Relaxed structures: In0.4375Al0.5Ga0.0625Sb/In0.0625Al0.9375Sb on AlSb(110)

Each layer is strained to the substrate's lattice, and an alloy is one quasirandom cell.

Bulk In0.4375Al0.5Ga0.0625Sb, strained in its (110) plane (8 Al, 1 Ga, 7 In and 16 Sb atoms), relaxed in r2SCAN+rVV10:
32
Lattice="8.7186 0 0 0 12.33 0 0 0 9.0802" pbc="T T T"
Sb 2.267 4.589 1.04
Sb 6.443 10.768 1.043
Al 4.389 0.066 1.109
In 8.687 0.072 1.108
Sb 6.458 4.489 1.134
Ga 4.397 6.125 1.103
In 8.69 6.146 1.104
Sb 2.271 10.864 1.136
Sb 4.451 1.424 3.405
In 2.222 3.092 3.415
Al 6.492 3.081 3.416
Sb 4.365 7.502 3.395
Sb 0 7.689 3.407
In 2.241 9.29 3.424
In 6.482 9.298 3.423
Sb 8.627 1.545 3.49
Al 4.384 0.061 5.7
Al 8.686 0.065 5.707
Sb 6.441 4.502 5.675
Al 4.391 6.145 5.696
In 8.684 6.142 5.707
Sb 2.186 10.939 5.677
Sb 2.271 4.604 5.771
Sb 6.523 10.841 5.773
Sb 4.361 1.518 7.945
Sb 0 1.642 7.864
Al 2.225 3.083 7.934
Al 6.496 3.082 7.934
Sb 4.455 7.598 7.944
Sb 8.629 7.788 7.944
In 2.237 9.287 7.928
Al 6.485 9.285 7.933

A superlattice of the two layers (46 Al, 2 Ga, 16 In and 64 Sb atoms), relaxed in r2SCAN:
128
Lattice="8.7186 0 0 0 12.33 0 0 0 35.6987" pbc="T T T"
Sb 6.452 10.75 1.038
Sb 2.267 10.783 1.032
Al 4.374 0.028 1.086
In 8.705 0.037 1.143
Sb 2.264 4.579 1.061
Ga 4.376 6.138 1.139
In 8.699 6.161 1.078
Sb 6.453 4.512 1.159
Sb 4.448 1.386 3.391
In 2.228 3.068 3.427
Al 6.487 3.058 3.413
Sb 4.361 7.499 3.43
Sb 0.001 7.686 3.399
In 2.243 9.29 3.39
In 6.479 9.292 3.429
Sb 8.629 1.526 3.506
Al 4.383 0.049 5.705
Al 8.684 0.049 5.718
Sb 6.436 4.477 5.674
Al 4.389 6.125 5.712
In 8.679 6.123 5.698
Sb 2.185 10.926 5.659
Sb 2.27 4.585 5.781
Sb 6.521 10.828 5.786
Sb 0 1.626 7.868
Al 2.223 3.069 7.946
Al 6.496 3.064 7.937
Sb 4.458 7.582 7.949
Sb 8.63 7.764 7.949
In 2.239 9.269 7.916
Al 6.488 9.266 7.943
Sb 4.359 1.503 7.952
Sb 2.264 4.57 10.136
Sb 6.44 10.747 10.135
Al 4.386 0.044 10.196
In 8.684 0.051 10.184
Sb 6.459 4.474 10.214
Ga 4.394 6.105 10.181
In 8.69 6.14 10.21
Sb 2.268 10.842 10.213
Sb 4.455 1.394 12.499
In 2.227 3.068 12.511
Al 6.491 3.058 12.489
Sb 4.366 7.491 12.462
Sb 0.002 7.678 12.527
In 2.245 9.282 12.517
In 6.482 9.288 12.526
Sb 8.627 1.527 12.56
Sb 6.438 4.481 14.742
Al 4.39 6.126 14.747
Al 4.388 0.051 14.813
Al 8.684 0.051 14.77
In 8.68 6.126 14.833
Sb 2.183 10.927 14.78
Sb 2.271 4.586 14.866
Sb 6.531 10.821 14.888
Sb 0 1.625 16.915
Al 2.209 3.092 17.05
Al 6.508 3.088 17.015
Sb 4.452 7.603 16.963
In 2.214 9.262 17.026
Sb 4.358 1.524 17.052
Sb 8.631 7.706 17.135
Al 6.506 9.259 17.051
In 8.7 0.038 19.22
Sb 2.178 4.631 19.238
Sb 6.539 4.601 19.232
Al 4.372 6.154 19.217
Al 4.371 0.039 19.276
Al 8.704 6.158 19.283
Sb 6.444 10.731 19.259
Sb 2.266 10.794 19.355
Sb 4.36 7.688 21.422
Sb 4.364 1.573 21.459
Sb 8.715 1.631 21.517
Al 2.192 3.127 21.451
Al 6.527 3.126 21.463
Sb 8.717 7.711 21.457
Al 2.191 9.236 21.491
Al 6.527 9.238 21.458
Al 0 0.014 23.627
Al 4.359 0.017 23.635
Sb 2.189 4.659 23.633
Sb 6.53 4.665 23.64
Al 0.001 6.188 23.647
Al 4.358 6.187 23.624
Sb 6.537 10.8 23.63
Sb 2.182 10.799 23.657
Sb -0.001 1.625 25.742
Sb 4.36 1.553 25.824
Al 2.196 3.118 25.81
Al 6.523 3.121 25.817
Sb 0 7.725 25.828
Sb 4.359 7.697 25.818
Al 2.194 9.247 25.829
Al 6.525 9.247 25.808
In -0.001 0.024 28.03
Al 4.361 0.026 28.02
Sb 2.179 4.636 28.012
Sb 6.541 4.633 28.025
Al -0.001 6.179 28.005
Al 4.361 6.178 28.026
Sb 2.266 10.734 28.028
Sb 6.454 10.731 28.014
Sb 4.361 1.566 30.207
Al 2.195 3.126 30.218
Al 6.526 3.127 30.239
Sb 0 7.717 30.184
Sb 4.361 7.693 30.238
Al 2.193 9.24 30.222
Al 6.528 9.242 30.214
Sb 0.001 1.628 30.315
Al 0.003 0.014 32.429
Al 4.36 0.016 32.383
Sb 2.19 4.661 32.398
Sb 6.532 4.663 32.426
Al 0.002 6.189 32.371
Al 4.36 6.186 32.437
Sb 2.189 10.801 32.388
Sb 6.533 10.808 32.38
Sb 0.002 1.631 34.546
Sb 0 7.785 34.497
Sb 4.364 1.537 34.576
Al 2.212 3.1 34.556
Al 6.512 3.102 34.592
Sb 4.367 7.68 34.648
Al 2.213 9.255 34.567
Al 6.511 9.253 34.551
